Relaxed structures from a DFT study of MoOI adsorbed on Mo(110) precovered with 6.2 O per nm²

They can include metastable forms and reference structures, such as a clean host or a free molecule. Learned potentials proposed many of the starting structures, and made any amorphous part.

A slab (IMo65O8), relaxed in rev-vdW-DF2 with the first 32 atoms held:
74
Lattice="10.9074 0 0 -3.6358 10.2836 0 0 0 22.5" pbc="T T F"
Mo 0 0 6
Mo 2.727 0 6
Mo 5.454 0 6
Mo 8.181 0 6
Mo -0.909 2.571 6
Mo 1.818 2.571 6
Mo 4.545 2.571 6
Mo 7.272 2.571 6
Mo -1.818 5.142 6
Mo 0.909 5.142 6
Mo 3.636 5.142 6
Mo 6.363 5.142 6
Mo -2.727 7.713 6
Mo 0 7.713 6
Mo 2.727 7.713 6
Mo 5.454 7.713 6
Mo 0.909 1.285 8.226
Mo 3.636 1.285 8.226
Mo 6.363 1.285 8.226
Mo 9.089 1.285 8.226
Mo 0 3.856 8.226
Mo 2.727 3.856 8.226
Mo 5.454 3.856 8.226
Mo 8.181 3.856 8.226
Mo -0.909 6.427 8.226
Mo 1.818 6.427 8.226
Mo 4.545 6.427 8.226
Mo 7.272 6.427 8.226
Mo -1.818 8.998 8.226
Mo 0.909 8.998 8.226
Mo 3.636 8.998 8.226
Mo 6.363 8.998 8.226
Mo 1.792 2.599 10.45
Mo 7.253 2.584 10.444
Mo 9.955 2.566 10.424
Mo 0 7.748 10.402
Mo 5.438 7.722 10.441
Mo 8.155 7.727 10.43
Mo 2.709 0.021 10.492
Mo 5.455 0.01 10.504
Mo 8.18 -0.001 10.465
Mo 10.892 0.002 10.494
Mo 4.532 2.586 10.495
Mo 9.063 5.117 10.459
Mo 0.885 5.182 10.472
Mo 3.614 5.164 10.523
Mo 6.363 5.157 10.471
Mo 2.735 7.715 10.483
Mo -0.985 6.573 12.539
Mo -0.043 3.822 12.632
Mo 7.177 6.484 12.637
Mo 0.796 1.343 12.674
Mo 6.33 1.277 12.675
Mo 8.914 1.317 12.652
Mo 3.456 1.483 12.743
Mo 5.418 3.805 12.684
Mo 2.61 3.889 12.737
Mo 8.213 3.854 12.729
Mo 4.529 6.377 12.705
Mo 3.641 8.928 12.748
Mo 6.396 8.951 12.711
Mo -1.787 9.093 12.692
Mo 0.883 9.065 12.657
Mo 1.655 6.576 12.768
O -3.195 10.049 13.849
O 5.063 9.968 13.845
O 4.997 2.185 13.882
O 4.075 4.75 13.865
O 3.191 7.304 13.918
O 2.281 9.94 13.854
O -0.44 10.033 13.861
O 1.205 4.861 14.022
Mo -0.849 5.221 14.476
I 7.401 5.11 15.193

A slab (IMo65O8), relaxed in rev-vdW-DF2 with the first 32 atoms held:
74
Lattice="10.9074 0 0 -3.6358 10.2836 0 0 0 22.5" pbc="T T F"
Mo 0 0 6
Mo 2.727 0 6
Mo 5.454 0 6
Mo 8.181 0 6
Mo -0.909 2.571 6
Mo 1.818 2.571 6
Mo 4.545 2.571 6
Mo 7.272 2.571 6
Mo -1.818 5.142 6
Mo 0.909 5.142 6
Mo 3.636 5.142 6
Mo 6.363 5.142 6
Mo -2.727 7.713 6
Mo 0 7.713 6
Mo 2.727 7.713 6
Mo 5.454 7.713 6
Mo 0.909 1.285 8.226
Mo 3.636 1.285 8.226
Mo 6.363 1.285 8.226
Mo 9.089 1.285 8.226
Mo 0 3.856 8.226
Mo 2.727 3.856 8.226
Mo 5.454 3.856 8.226
Mo 8.181 3.856 8.226
Mo -0.909 6.427 8.226
Mo 1.818 6.427 8.226
Mo 4.545 6.427 8.226
Mo 7.272 6.427 8.226
Mo -1.818 8.998 8.226
Mo 0.909 8.998 8.226
Mo 3.636 8.998 8.226
Mo 6.363 8.998 8.226
Mo -0.9 2.567 10.413
Mo 1.803 2.584 10.392
Mo 4.541 2.573 10.431
Mo 7.28 2.568 10.421
Mo 5.413 7.726 10.448
Mo -0.006 0.015 10.473
Mo 2.735 0.003 10.472
Mo 5.484 0.024 10.468
Mo 8.177 0.02 10.483
Mo 0.906 5.127 10.483
Mo 3.626 5.141 10.497
Mo 9.071 5.121 10.459
Mo 6.349 5.152 10.511
Mo 0.005 7.725 10.475
Mo 2.705 7.722 10.482
Mo 8.159 7.722 10.505
Mo 0.876 1.289 12.637
Mo 3.533 1.37 12.572
Mo 6.286 1.338 12.667
Mo 8.992 1.369 12.67
Mo 0.09 3.802 12.667
Mo 2.816 3.843 12.68
Mo 8.273 3.838 12.655
Mo 5.564 3.861 12.67
Mo -0.935 6.401 12.668
Mo 4.482 6.481 12.699
Mo 7.138 6.573 12.746
Mo 3.616 8.918 12.715
Mo -1.901 9.012 12.728
Mo 6.285 8.975 12.678
Mo 1.687 6.461 12.768
Mo 0.799 9.038 12.792
O 7.723 0.361 13.82
O 4.855 0.525 13.828
O -1.272 4.721 13.845
O 4.2 4.844 13.84
O 6.927 4.837 13.832
O 1.462 4.736 13.877
O -3.383 10.029 13.855
O -2.138 7.401 14.047
Mo -0.122 7.701 14.557
I 2.559 7.787 15.309

A slab (IMo65O8), relaxed in rev-vdW-DF2 with the first 32 atoms held:
74
Lattice="10.9074 0 0 -3.6358 10.2836 0 0 0 22.5" pbc="T T F"
Mo 0 0 6
Mo 2.727 0 6
Mo 5.454 0 6
Mo 8.181 0 6
Mo -0.909 2.571 6
Mo 1.818 2.571 6
Mo 4.545 2.571 6
Mo 7.272 2.571 6
Mo -1.818 5.142 6
Mo 0.909 5.142 6
Mo 3.636 5.142 6
Mo 6.363 5.142 6
Mo -2.727 7.713 6
Mo 0 7.713 6
Mo 2.727 7.713 6
Mo 5.454 7.713 6
Mo 0.909 1.285 8.226
Mo 3.636 1.285 8.226
Mo 6.363 1.285 8.226
Mo 9.089 1.285 8.226
Mo 0 3.856 8.226
Mo 2.727 3.856 8.226
Mo 5.454 3.856 8.226
Mo 8.181 3.856 8.226
Mo -0.909 6.427 8.226
Mo 1.818 6.427 8.226
Mo 4.545 6.427 8.226
Mo 7.272 6.427 8.226
Mo -1.818 8.998 8.226
Mo 0.909 8.998 8.226
Mo 3.636 8.998 8.226
Mo 6.363 8.998 8.226
Mo 7.252 2.57 10.44
Mo 9.961 2.571 10.418
Mo 0.017 7.749 10.401
Mo 5.437 7.722 10.444
Mo 8.148 7.726 10.43
Mo 2.707 0.016 10.503
Mo 5.467 0.012 10.496
Mo 8.173 0.008 10.48
Mo 10.879 0.003 10.489
Mo 1.796 2.597 10.491
Mo 4.523 2.603 10.471
Mo 6.359 5.148 10.494
Mo 9.065 5.121 10.452
Mo 0.898 5.182 10.465
Mo 3.608 5.176 10.499
Mo 2.744 7.715 10.483
Mo -0.981 6.587 12.529
Mo 5.431 3.813 12.609
Mo -0.104 3.871 12.617
Mo 3.56 1.339 12.686
Mo 6.216 1.285 12.661
Mo 8.99 1.346 12.652
Mo 0.742 1.396 12.727
Mo 8.185 3.853 12.737
Mo 4.526 6.386 12.698
Mo 7.198 6.503 12.653
Mo 0.892 9.034 12.653
Mo 6.397 8.979 12.707
Mo -1.797 9.086 12.691
Mo 2.657 3.841 12.802
Mo 1.666 6.484 12.767
Mo 3.653 8.92 12.763
O 5.034 10.03 13.825
O 2.232 2.198 13.919
O 4.177 4.724 13.875
O 3.174 7.287 13.909
O -3.177 9.976 13.875
O -0.398 9.98 13.865
O 2.281 9.965 13.86
O 1.183 4.834 14.036
Mo -0.857 5.246 14.481
I 7.393 5.129 15.194

A slab (IMo65O8), relaxed in rev-vdW-DF2 with the first 32 atoms held:
74
Lattice="10.9074 0 0 -3.6358 10.2836 0 0 0 22.5" pbc="T T F"
Mo 0 0 6
Mo 2.727 0 6
Mo 5.454 0 6
Mo 8.181 0 6
Mo -0.909 2.571 6
Mo 1.818 2.571 6
Mo 4.545 2.571 6
Mo 7.272 2.571 6
Mo -1.818 5.142 6
Mo 0.909 5.142 6
Mo 3.636 5.142 6
Mo 6.363 5.142 6
Mo -2.727 7.713 6
Mo 0 7.713 6
Mo 2.727 7.713 6
Mo 5.454 7.713 6
Mo 0.909 1.285 8.226
Mo 3.636 1.285 8.226
Mo 6.363 1.285 8.226
Mo 9.089 1.285 8.226
Mo 0 3.856 8.226
Mo 2.727 3.856 8.226
Mo 5.454 3.856 8.226
Mo 8.181 3.856 8.226
Mo -0.909 6.427 8.226
Mo 1.818 6.427 8.226
Mo 4.545 6.427 8.226
Mo 7.272 6.427 8.226
Mo -1.818 8.998 8.226
Mo 0.909 8.998 8.226
Mo 3.636 8.998 8.226
Mo 6.363 8.998 8.226
Mo 9.957 2.584 10.432
Mo 9.073 5.126 10.447
Mo 0.011 7.75 10.396
Mo 5.436 7.722 10.441
Mo 8.161 7.724 10.422
Mo 2.715 0.017 10.49
Mo 5.446 0.014 10.488
Mo 8.162 0.012 10.497
Mo 1.786 2.599 10.453
Mo 4.517 2.594 10.464
Mo 7.259 2.571 10.463
Mo 6.373 5.147 10.499
Mo 0.89 5.177 10.475
Mo 3.602 5.17 10.518
Mo 2.731 7.719 10.487
Mo 7.26 10.281 10.483
Mo -0.958 6.569 12.525
Mo 5.385 3.863 12.589
Mo 7.201 6.489 12.633
Mo 0.897 9.075 12.649
Mo 0.742 1.317 12.672
Mo 9.034 1.304 12.657
Mo 3.514 1.396 12.663
Mo 6.22 1.374 12.709
Mo -0.043 3.812 12.657
Mo 4.534 6.433 12.705
Mo 6.386 8.968 12.693
Mo -1.793 9.063 12.689
Mo 2.682 3.844 12.753
Mo 1.665 6.546 12.771
Mo 3.632 8.96 12.755
Mo 8.213 3.867 12.853
O 5.073 9.938 13.846
O -0.443 10.083 13.839
O 7.703 2.176 13.886
O 4.133 4.765 13.858
O 3.187 7.321 13.919
O -3.162 9.992 13.866
O 2.253 9.972 13.865
O 1.239 4.841 14.02
Mo -0.797 5.265 14.485
I 7.446 5.314 15.245

A slab (IMo65O8), relaxed in rev-vdW-DF2 with the first 32 atoms held:
74
Lattice="10.9074 0 0 -3.6358 10.2836 0 0 0 22.5" pbc="T T F"
Mo 0 0 6
Mo 2.727 0 6
Mo 5.454 0 6
Mo 8.181 0 6
Mo -0.909 2.571 6
Mo 1.818 2.571 6
Mo 4.545 2.571 6
Mo 7.272 2.571 6
Mo -1.818 5.142 6
Mo 0.909 5.142 6
Mo 3.636 5.142 6
Mo 6.363 5.142 6
Mo -2.727 7.713 6
Mo 0 7.713 6
Mo 2.727 7.713 6
Mo 5.454 7.713 6
Mo 0.909 1.285 8.226
Mo 3.636 1.285 8.226
Mo 6.363 1.285 8.226
Mo 9.089 1.285 8.226
Mo 0 3.856 8.226
Mo 2.727 3.856 8.226
Mo 5.454 3.856 8.226
Mo 8.181 3.856 8.226
Mo -0.909 6.427 8.226
Mo 1.818 6.427 8.226
Mo 4.545 6.427 8.226
Mo 7.272 6.427 8.226
Mo -1.818 8.998 8.226
Mo 0.909 8.998 8.226
Mo 3.636 8.998 8.226
Mo 6.363 8.998 8.226
Mo 2.717 0.032 10.413
Mo 5.473 0.009 10.438
Mo 10.882 0.013 10.427
Mo 6.341 5.149 10.441
Mo 9.047 5.101 10.402
Mo 8.163 7.691 10.438
Mo 4.543 10.282 10.428
Mo 7.27 2.546 10.483
Mo 1.791 2.589 10.502
Mo 4.537 2.579 10.504
Mo 9.981 2.561 10.493
Mo 0.889 5.163 10.5
Mo 3.609 5.175 10.507
Mo 2.709 7.74 10.51
Mo 5.449 7.742 10.46
Mo 0.018 7.758 10.47
Mo -1.116 6.356 12.511
Mo 8.05 3.906 12.642
Mo -1.868 9.117 12.556
Mo 6.318 9.056 12.633
Mo 6.436 1.24 12.691
Mo 3.712 1.33 12.679
Mo 9.173 1.257 12.704
Mo 0.99 1.376 12.689
Mo 5.407 3.859 12.674
Mo 4.5 6.373 12.662
Mo 7.199 6.451 12.686
Mo 3.6 8.971 12.664
Mo 0.791 9.102 12.692
Mo -0.071 3.95 12.775
Mo 2.63 3.975 12.751
Mo 1.637 6.533 12.915
O 7.823 2.285 13.817
O 2.382 2.225 13.89
O 5.125 2.218 13.864
O -0.416 2.265 13.879
O 4.146 4.778 13.902
O 3.273 7.414 13.883
O 1.295 4.843 13.999
Mo -1.112 7.772 14.444
O 0.823 7.904 14.363
I 7.026 7.822 15.199

A slab (Mo64O7), relaxed in rev-vdW-DF2 with the first 32 atoms held:
71
Lattice="10.9074 0 0 -3.6358 10.2836 0 0 0 22.5" pbc="T T F"
Mo 0 0 6
Mo 2.727 0 6
Mo 5.454 0 6
Mo 8.181 0 6
Mo -0.909 2.571 6
Mo 1.818 2.571 6
Mo 4.545 2.571 6
Mo 7.272 2.571 6
Mo -1.818 5.142 6
Mo 0.909 5.142 6
Mo 3.636 5.142 6
Mo 6.363 5.142 6
Mo -2.727 7.713 6
Mo 0 7.713 6
Mo 2.727 7.713 6
Mo 5.454 7.713 6
Mo 0.909 1.285 8.226
Mo 3.636 1.285 8.226
Mo 6.363 1.285 8.226
Mo 9.089 1.285 8.226
Mo 0 3.856 8.226
Mo 2.727 3.856 8.226
Mo 5.454 3.856 8.226
Mo 8.181 3.856 8.226
Mo -0.909 6.427 8.226
Mo 1.818 6.427 8.226
Mo 4.545 6.427 8.226
Mo 7.272 6.427 8.226
Mo -1.818 8.998 8.226
Mo 0.909 8.998 8.226
Mo 3.636 8.998 8.226
Mo 6.363 8.998 8.226
Mo 1.781 2.597 10.444
Mo 7.269 2.59 10.441
Mo 6.359 5.161 10.439
Mo -0.019 7.709 10.442
Mo 5.437 7.724 10.439
Mo 8.161 7.71 10.439
Mo 2.707 0.006 10.493
Mo 5.454 -0.001 10.498
Mo 8.184 0 10.469
Mo 10.892 0 10.502
Mo 4.532 2.588 10.492
Mo 9.983 2.586 10.465
Mo 9.08 5.148 10.453
Mo 0.89 5.152 10.465
Mo 3.631 5.156 10.503
Mo 2.727 7.71 10.468
Mo 8.137 3.842 12.586
Mo -0.047 3.89 12.624
Mo 7.257 6.436 12.552
Mo -0.911 6.473 12.588
Mo 6.314 1.26 12.678
Mo 8.888 1.31 12.666
Mo 0.802 1.394 12.686
Mo 3.408 1.448 12.713
Mo 5.449 3.791 12.685
Mo 2.587 3.921 12.687
Mo 4.607 6.377 12.709
Mo 1.728 6.61 12.666
Mo -1.76 9.021 12.686
Mo 3.693 8.957 12.749
Mo 6.428 8.955 12.71
Mo 0.915 9.053 12.678
O 4.96 2.193 13.85
O 4.016 4.736 13.817
O -0.415 10.017 13.849
O -3.127 10.058 13.816
O 3.215 7.291 13.865
O 2.311 9.935 13.872
O 5.104 9.963 13.865
